Relaxed structures from a DFT study of these cases:
- the reaction HfCl4 → HfCl3* + Cl* at a full inhibitor layer of butanethiol (bound by BuSH + OH* → C4H9S* + H2O; 3.3 per nm²), less one molecule per cell, on amorphous HfO2 with 6.7 OH per nm²
- the reaction [C4H9S]* + HfCl4 → Cl* + [C4H9S]HfCl3 at a full inhibitor layer of butanethiol (bound by BuSH + OH* → C4H9S* + H2O; 3.3 per nm²), less one molecule per cell, on amorphous HfO2 with 6.7 OH per nm²
- HfCl4 adsorbed on a full inhibitor layer of butanethiol (bound by BuSH + OH* → C4H9S* + H2O; 3.3 per nm²), less one molecule per cell, on amorphous HfO2 with 6.7 OH per nm²
- the reaction O-H* + HfCl4 → O-HfCl3* + HCl at a full inhibitor layer of butanethiol (bound by BuSH + OH* → C4H9S* + H2O; 3.3 per nm²), less one molecule per cell, on amorphous HfO2 with 6.7 OH per nm²
- the reaction [C4H9S]* + HfCl4 → Cl* + [C4H9S]HfCl3 at a full inhibitor layer of butanethiol (bound by BuSH + OH* → C4H9S* + H2O; 3.3 per nm²) on amorphous HfO2 with 6.7 OH per nm²
- the reaction HfCl4 → HfCl3* + Cl* at a full inhibitor layer of butanethiol (bound by BuSH + OH* → C4H9S* + H2O; 3.3 per nm²) on amorphous HfO2 with 6.7 OH per nm²
- HfCl4 adsorbed on a full inhibitor layer of butanethiol (bound by BuSH + OH* → C4H9S* + H2O; 3.3 per nm²) on amorphous HfO2 with 6.7 OH per nm²
- the reaction O-H* + HfCl4 → O-HfCl3* + HCl at a full inhibitor layer of butanethiol (bound by BuSH + OH* → C4H9S* + H2O; 3.3 per nm²) on amorphous HfO2 with 6.7 OH per nm²

They can include metastable forms and reference structures, such as a clean host or a free molecule. Learned potentials proposed many of the starting structures, and made any amorphous part.

A slab (C12Cl4H38Hf29O60S3), relaxed in r2SCAN+rVV10 with the first 49 atoms held:
146
Lattice="11.0452 0 0 -0.3012 10.8186 0 0 0 30" pbc="T T F"
H 3.936 6.808 6
O 4.147 7.473 6.655
H 0.503 1.544 7.021
H 2.618 3.776 7.005
O 1.034 0.885 7.479
O 1.971 3.436 7.627
H 6.892 8.544 7.691
O 1.544 9.102 7.87
O 9.528 8.735 8.066
Hf 3.057 7.979 8.209
H 4.377 10.627 8.22
O 2.018 6.307 8.3
O 4.565 9.685 8.312
O 6.901 8.257 8.61
Hf -0.088 9.996 8.559
O 10.165 4.413 8.75
Hf 2.333 1.742 8.914
O 4.261 1.958 8.916
Hf 1.026 4.792 8.981
H 6.879 6.044 8.958
O 9.872 0.572 9.287
O 6.962 5.309 9.578
O 7.571 2.533 9.751
Hf 8.725 8.243 9.782
O 1.72 0.124 9.932
Hf 5.617 9.168 10.042
O 1.548 3.061 10.13
Hf 8.717 4.309 10.109
O 3.958 7.954 10.117
Hf 5.618 2.347 10.356
O 9.403 6.454 10.389
O 10.53 9.066 10.431
O 5.564 0.263 10.567
Hf 8.797 1.012 10.78
O 7.66 9.826 10.836
O 0.983 5.385 10.872
O 5.046 4.194 10.951
O 6.887 7.56 10.973
O 9.74 2.813 11.216
Hf 6.206 5.764 11.69
O 1.466 8.172 11.661
Hf 0.733 10.249 11.7
Hf -0.152 6.857 11.828
Hf 0.517 3.438 11.92
O 7.726 4.499 11.956
O 4.279 2.079 12.061
O 6.846 1.814 12.203
Hf 3.387 7.977 12.179
O 5.192 9.052 12.168
O 9.944 0.183 12.276
O 0.993 1.474 12.333
O 4.166 6.136 12.363
O 10.277 5.055 12.613
O 2.808 10.186 12.576
Hf 5.154 0.312 12.658
Hf 7.376 8.715 12.741
Hf 4.037 3.959 12.845
O 9.391 8.103 12.793
O 2.063 4.079 13.234
O 6.79 6.876 13.398
Hf 7.4 3.186 13.602
O 5.791 4.378 13.635
O 6.655 10.447 13.563
O 0.42 9.879 13.696
O 0.417 6.857 13.9
Hf 10.761 1.062 13.991
O -0.02 3.143 14.089
O 3.079 8.102 14.24
O 8.826 1.77 14.268
O 4.433 0.166 14.623
Hf 10.308 5.108 14.594
O 3.793 2.839 14.718
Hf 10.14 8.585 14.731
Hf 2.229 10.072 14.697
O 8.313 4.736 14.767
O 7.912 8.69 14.905
O 1.64 1.127 14.97
O 6.46 1.966 15.094
Hf 7.924 0.222 15.169
Hf 1.835 3.214 15.162
H 4.966 7.629 15.24
Hf 7.514 6.626 15.251
O 9.592 10.502 15.331
O 3.455 5.364 15.378
Hf 1.938 6.868 15.36
O 9.531 6.807 15.598
O 0.931 5.066 15.788
O 0.936 8.606 15.804
O 5.522 7.164 15.888
Hf 4.701 1.613 15.995
Cl 10.915 2.537 16.913
Hf 4.422 5.709 16.988
O 3.082 7.274 17.125
O 2.799 2.346 17.174
S 3.2 10.267 17.159
H 2.038 1.748 17.295
H 7.893 3.586 17.31
H 3.28 8.235 17.257
S 6.789 0.516 17.392
O 4.951 3.524 17.354
H 1.799 4.881 17.438
S 7.032 5.834 17.63
H 5.845 3.511 17.726
H 0.88 10.642 17.749
H 9.099 4.708 17.897
C 8.069 4.376 18.047
O 2.629 4.89 17.95
H 8.279 8.899 17.969
H 5.858 9.109 18.047
C 1.787 10.43 18.324
C 6.456 9.893 18.513
H 1.337 8.342 18.565
C 7.856 9.402 18.847
H 2.305 0.462 18.973
Hf 3.349 3.301 19.001
H 8.787 1.981 19.103
H 8.504 10.259 19.061
C 1.606 9.195 19.191
H 5.928 10.239 19.402
C 7.874 3.888 19.473
H 6.861 3.499 19.619
H 9.896 3.196 19.683
H 2.559 8.948 19.672
C 8.886 2.802 19.819
H 10.63 9.644 19.77
Cl 4.588 5.218 19.897
H 7.044 7.722 19.927
Cl 4.745 1.619 19.965
H 8.779 7.877 20.048
C 7.849 8.454 20.048
H 7.975 4.733 20.163
Cl 1.475 2.917 20.338
C 0.537 9.406 20.257
H 0.126 7.294 20.545
H 0.795 10.277 20.869
C 0.379 8.175 21.141
C 8.713 2.285 21.239
H 7.726 1.837 21.378
C 7.704 9.182 21.378
H 6.785 9.77 21.425
H 9.464 1.528 21.474
H 8.539 9.868 21.538
H 1.31 7.954 21.669
H 10.641 8.313 21.887
H 8.818 3.092 21.968
H 7.683 8.478 22.212

A slab (C12Cl4H38Hf29O60S3), relaxed in r2SCAN+rVV10 with the first 49 atoms held:
146
Lattice="11.0452 0 0 -0.3012 10.8186 0 0 0 30" pbc="T T F"
H 3.936 6.808 6
O 4.147 7.473 6.655
H 0.503 1.544 7.021
H 2.618 3.776 7.005
O 1.034 0.885 7.479
O 1.971 3.436 7.627
H 6.892 8.544 7.691
O 1.544 9.102 7.87
O 9.528 8.735 8.066
Hf 3.057 7.979 8.209
H 4.377 10.627 8.22
O 2.018 6.307 8.3
O 4.565 9.685 8.312
O 6.901 8.257 8.61
Hf -0.088 9.996 8.559
O 10.165 4.413 8.75
Hf 2.333 1.742 8.914
O 4.261 1.958 8.916
Hf 1.026 4.792 8.981
H 6.879 6.044 8.958
O 9.872 0.572 9.287
O 6.962 5.309 9.578
O 7.571 2.533 9.751
Hf 8.725 8.243 9.782
O 1.72 0.124 9.932
Hf 5.617 9.168 10.042
O 1.548 3.061 10.13
Hf 8.717 4.309 10.109
O 3.958 7.954 10.117
Hf 5.618 2.347 10.356
O 9.403 6.454 10.389
O 10.53 9.066 10.431
O 5.564 0.263 10.567
Hf 8.797 1.012 10.78
O 7.66 9.826 10.836
O 0.983 5.385 10.872
O 5.046 4.194 10.951
O 6.887 7.56 10.973
O 9.74 2.813 11.216
Hf 6.206 5.764 11.69
O 1.466 8.172 11.661
Hf 0.733 10.249 11.7
Hf -0.152 6.857 11.828
Hf 0.517 3.438 11.92
O 7.726 4.499 11.956
O 4.279 2.079 12.061
O 6.846 1.814 12.203
Hf 3.387 7.977 12.179
O 5.192 9.052 12.168
O 9.96 0.191 12.271
O 1.004 1.483 12.337
O 4.17 6.139 12.369
O 10.275 5.05 12.612
O 2.809 10.179 12.583
Hf 5.159 0.313 12.657
Hf 7.376 8.714 12.74
Hf 4.038 3.952 12.843
O 9.392 8.113 12.788
O 2.063 4.089 13.238
O 6.803 6.874 13.39
O 6.664 10.452 13.548
Hf 7.404 3.192 13.595
O 5.79 4.386 13.627
O 0.424 9.883 13.699
O 0.398 6.862 13.9
Hf 10.788 1.072 13.997
O -0.004 3.15 14.127
O 3.06 8.068 14.244
O 8.848 1.791 14.258
O 4.442 0.149 14.621
Hf 10.287 5.112 14.596
O 3.804 2.827 14.707
Hf 10.128 8.59 14.729
Hf 2.227 10.072 14.705
O 8.291 4.738 14.799
O 7.902 8.691 14.904
O 1.659 1.137 14.987
O 6.467 1.967 15.048
Hf 7.933 0.246 15.147
H 4.876 7.417 15.065
Hf 1.861 3.264 15.184
Hf 7.496 6.629 15.257
O 9.593 10.511 15.323
O 3.355 5.271 15.444
Hf 1.897 6.86 15.38
O 9.516 6.814 15.596
O 0.875 5.086 15.807
O 5.433 7.038 15.768
O 0.923 8.61 15.813
Hf 4.727 1.6 15.977
Cl -0.006 2.561 17.021
Hf 4.381 5.689 17.024
S 3.325 10.19 17.108
O 2.927 2.269 17.221
O 3.036 7.244 17.162
H 3.319 8.196 17.196
H 2.151 1.683 17.309
O 5.017 3.547 17.332
S 6.845 0.593 17.369
H 1.781 4.773 17.582
H 5.928 3.545 17.661
S 6.936 6.119 17.696
H 6.246 9.074 17.836
H 8.402 4.198 17.895
O 2.639 4.807 18.041
H 1.31 9.463 18.134
H 9.797 6.209 18.325
H 8.669 9.628 18.325
C 6.54 9.931 18.444
C 2.138 10.075 18.503
C 8.059 4.976 18.583
H 2.042 0.245 18.745
Hf 3.493 3.22 19.025
C 7.895 9.731 19.099
C 9.227 5.77 19.152
H 5.761 10.105 19.188
H 10.553 4.099 19.441
H 7.47 4.515 19.381
H 3.224 8.478 19.447
H 8.513 0.991 19.554
H 7.864 8.772 19.63
H 8.832 6.608 19.737
C 2.798 9.449 19.723
H 0.865 6.181 19.819
H 10.415 10.69 19.815
Cl 4.627 5.243 19.884
Cl 5.143 1.812 20.008
C 10.146 4.928 20.027
C 8.578 0.026 20.066
H 3.625 10.082 20.055
Cl 1.717 2.519 20.366
H 0.95 8.688 20.511
C 0.229 5.77 20.609
C 9.678 10.658 20.621
H 9.563 4.479 20.839
H 7.843 0.057 20.879
C 1.817 9.25 20.872
H 9.78 9.695 21.128
H -0.169 6.61 21.186
H 1.44 10.223 21.201
H 10.24 0.623 21.334
H 0.867 5.183 21.271
H 2.807 7.523 21.73
C 2.458 8.512 22.039
H 3.319 9.063 22.424
H 1.754 8.377 22.861

A slab (C12H38Hf28O60S3), relaxed in r2SCAN+rVV10 with the first 49 atoms held:
141
Lattice="11.0452 0 0 -0.3012 10.8186 0 0 0 30" pbc="T T F"
H 3.936 6.808 6
O 4.147 7.473 6.655
H 0.503 1.544 7.021
H 2.618 3.776 7.005
O 1.034 0.885 7.479
O 1.971 3.436 7.627
H 6.892 8.544 7.691
O 1.544 9.102 7.87
O 9.528 8.735 8.066
Hf 3.057 7.979 8.209
H 4.377 10.627 8.22
O 2.018 6.307 8.3
O 4.565 9.685 8.312
O 6.901 8.257 8.61
Hf -0.088 9.996 8.559
O 10.165 4.413 8.75
Hf 2.333 1.742 8.914
O 4.261 1.958 8.916
Hf 1.026 4.792 8.981
H 6.879 6.044 8.958
O 9.872 0.572 9.287
O 6.962 5.309 9.578
O 7.571 2.533 9.751
Hf 8.725 8.243 9.782
O 1.72 0.124 9.932
Hf 5.617 9.168 10.042
O 1.548 3.061 10.13
Hf 8.717 4.309 10.109
O 3.958 7.954 10.117
Hf 5.618 2.347 10.356
O 9.403 6.454 10.389
O 10.53 9.066 10.431
O 5.564 0.263 10.567
Hf 8.797 1.012 10.78
O 7.66 9.826 10.836
O 0.983 5.385 10.872
O 5.046 4.194 10.951
O 6.887 7.56 10.973
O 9.74 2.813 11.216
Hf 6.206 5.764 11.69
O 1.466 8.172 11.661
Hf 0.733 10.249 11.7
Hf -0.152 6.857 11.828
Hf 0.517 3.438 11.92
O 7.726 4.499 11.956
O 4.279 2.079 12.061
O 6.846 1.814 12.203
Hf 3.387 7.977 12.179
O 5.192 9.052 12.168
O 9.968 0.19 12.261
O 1.006 1.501 12.361
O 4.179 6.151 12.358
O 10.28 5.031 12.611
O 2.799 10.185 12.588
Hf 5.136 0.318 12.68
Hf 7.38 8.713 12.735
Hf 4.022 3.962 12.803
O 9.398 8.118 12.8
O 2.036 4.129 13.186
O 6.823 6.869 13.398
O 6.667 10.448 13.534
Hf 7.383 3.183 13.594
O 5.775 4.388 13.613
O 0.424 9.896 13.711
O 0.397 6.846 13.91
Hf 10.778 1.073 13.994
O 8.841 1.795 14.284
O -0.027 3.142 14.269
O 3.035 8.07 14.266
O 3.786 2.764 14.527
O 4.424 0.15 14.636
Hf 10.278 5.126 14.595
Hf 10.136 8.611 14.748
Hf 2.227 10.084 14.735
O 8.275 4.741 14.826
O 7.895 8.707 14.918
O 6.463 1.918 15.03
O 1.573 1.162 15.066
Hf 1.934 3.316 15.145
Hf 7.879 0.251 15.152
H 4.888 7.53 15.18
Hf 7.497 6.665 15.273
O 3.292 5.211 15.399
Hf 1.888 6.825 15.415
O 9.577 10.536 15.352
O 9.515 6.832 15.604
O 5.471 7.087 15.823
O 0.911 8.599 15.833
O 0.817 5.027 15.861
Hf 4.629 1.703 15.989
H 6.33 3.572 16.632
O 5.377 3.589 16.776
O 2.886 2.695 16.947
Hf 4.522 5.505 16.906
H 8.087 3.885 17.206
O 3.019 7.091 17.17
S 3.114 10.41 17.205
S 6.742 0.494 17.407
H 1.103 0.166 17.465
H 3.146 8.015 17.451
H 3.051 3.3 17.699
H 10.33 3.05 17.785
S 7.038 5.989 17.755
H 5.514 9.142 17.807
H 9.889 5.492 17.922
C 8.005 4.477 18.124
H 7.233 9.202 18.218
H 9.785 10.508 18.197
C 1.608 10.787 18.173
C 6.281 9.728 18.31
H 1.085 4.572 18.597
O 3.693 4.811 18.575
C 9.401 4.802 18.62
H 1.176 8.717 18.556
H 9.676 8.794 18.604
H 2.107 0.89 18.722
C 10.252 3.544 18.763
H 7.441 3.896 18.855
C 9.769 9.8 19.028
H 3.081 5.323 19.107
C 1.269 9.65 19.124
H 4.783 7.505 19.201
C 0.597 3.873 19.28
H 9.752 2.828 19.425
H 1.226 2.985 19.355
H 9.339 5.323 19.581
H 8.872 10.003 19.615
H 2.1 9.519 19.823
C 5.941 9.968 19.773
H 4.955 10.444 19.833
C -0.025 9.903 19.895
H 6.659 10.682 20.187
H 0.548 4.338 20.269
C 4.81 7.735 20.267
H 0.322 0.075 20.366
H 6.914 8.163 20.421
H 3.849 8.184 20.529
C 5.961 8.677 20.592
H -0.095 9.179 20.713
H 4.903 6.785 20.795
H 5.931 8.931 21.656

A slab (C8ClH29Hf28O60S2), relaxed in r2SCAN+rVV10 with the first 49 atoms held:
128
Lattice="11.0452 0 0 -0.3012 10.8186 0 0 0 30" pbc="T T F"
H 3.936 6.808 6
O 4.147 7.473 6.655
H 0.503 1.544 7.021
H 2.618 3.776 7.005
O 1.034 0.885 7.479
O 1.971 3.436 7.627
H 6.892 8.544 7.691
O 1.544 9.102 7.87
O 9.528 8.735 8.066
Hf 3.057 7.979 8.209
H 4.377 10.627 8.22
O 2.018 6.307 8.3
O 4.565 9.685 8.312
O 6.901 8.257 8.61
Hf -0.088 9.996 8.559
O 10.165 4.413 8.75
Hf 2.333 1.742 8.914
O 4.261 1.958 8.916
Hf 1.026 4.792 8.981
H 6.879 6.044 8.958
O 9.872 0.572 9.287
O 6.962 5.309 9.578
O 7.571 2.533 9.751
Hf 8.725 8.243 9.782
O 1.72 0.124 9.932
Hf 5.617 9.168 10.042
O 1.548 3.061 10.13
Hf 8.717 4.309 10.109
O 3.958 7.954 10.117
Hf 5.618 2.347 10.356
O 9.403 6.454 10.389
O 10.53 9.066 10.431
O 5.564 0.263 10.567
Hf 8.797 1.012 10.78
O 7.66 9.826 10.836
O 0.983 5.385 10.872
O 5.046 4.194 10.951
O 6.887 7.56 10.973
O 9.74 2.813 11.216
Hf 6.206 5.764 11.69
O 1.466 8.172 11.661
Hf 0.733 10.249 11.7
Hf -0.152 6.857 11.828
Hf 0.517 3.438 11.92
O 7.726 4.499 11.956
O 4.279 2.079 12.061
O 6.846 1.814 12.203
Hf 3.387 7.977 12.179
O 5.192 9.052 12.168
O 9.969 0.189 12.259
O 1.006 1.501 12.359
O 4.185 6.155 12.365
O 10.282 5.033 12.613
O 2.803 10.186 12.592
Hf 5.135 0.319 12.685
Hf 7.382 8.717 12.732
Hf 4.023 3.96 12.799
O 9.398 8.125 12.795
O 2.041 4.134 13.185
O 6.849 6.862 13.399
O 6.666 10.446 13.534
Hf 7.379 3.185 13.6
O 5.774 4.396 13.607
O 0.426 9.899 13.712
O 0.384 6.853 13.912
Hf 10.777 1.073 13.992
O 8.84 1.795 14.279
O -0.027 3.143 14.261
O 3.03 8.062 14.262
O 3.795 2.778 14.533
O 4.419 0.159 14.645
Hf 10.272 5.127 14.598
Hf 10.128 8.608 14.74
Hf 2.227 10.092 14.742
O 8.27 4.747 14.814
O 7.888 8.696 14.918
O 6.457 1.909 15.015
Hf 7.879 0.256 15.15
O 1.575 1.167 15.058
Hf 1.932 3.319 15.142
H 4.872 7.4 15.075
Hf 7.486 6.655 15.269
O 9.572 10.532 15.347
O 3.288 5.213 15.421
Hf 1.875 6.835 15.417
O 9.505 6.835 15.61
O 0.82 5.029 15.85
O 5.451 7.032 15.766
O 0.907 8.604 15.825
Hf 4.645 1.72 15.994
O 5.393 3.613 16.81
O 2.89 2.711 16.936
H 6.351 3.602 16.921
Hf 4.494 5.512 16.911
O 3.021 7.123 17.157
S 3.091 10.448 17.233
S 6.771 0.523 17.413
H 1.198 0.555 17.421
H 3.146 8.045 17.447
H 3.024 3.306 17.701
Cl 7.054 5.943 17.73
H 5.642 9.133 17.84
C 1.876 0.107 18.15
H 0.81 8.923 18.16
H 7.322 9.316 18.372
C 6.335 9.786 18.371
H 9.971 10.509 18.543
O 3.6 4.845 18.559
H 2.166 0.889 18.854
C 0.912 9.757 18.858
H 2.954 5.369 19.037
H 4.963 7.427 19.171
H 9.702 8.155 19.351
C 10.575 10.142 19.382
H 1.54 9.413 19.688
H 4.9 10.579 19.743
C 5.869 10.071 19.79
H 3.717 8.329 20.036
H 10.965 0.161 20.083
C 4.687 7.836 20.146
C 9.864 8.976 20.055
H 6.57 10.769 20.256
H 8.891 9.276 20.45
C 5.748 8.808 20.643
H 6.716 8.298 20.686
H 4.57 6.989 20.824
H 10.452 8.584 20.889
H 5.512 9.109 21.668
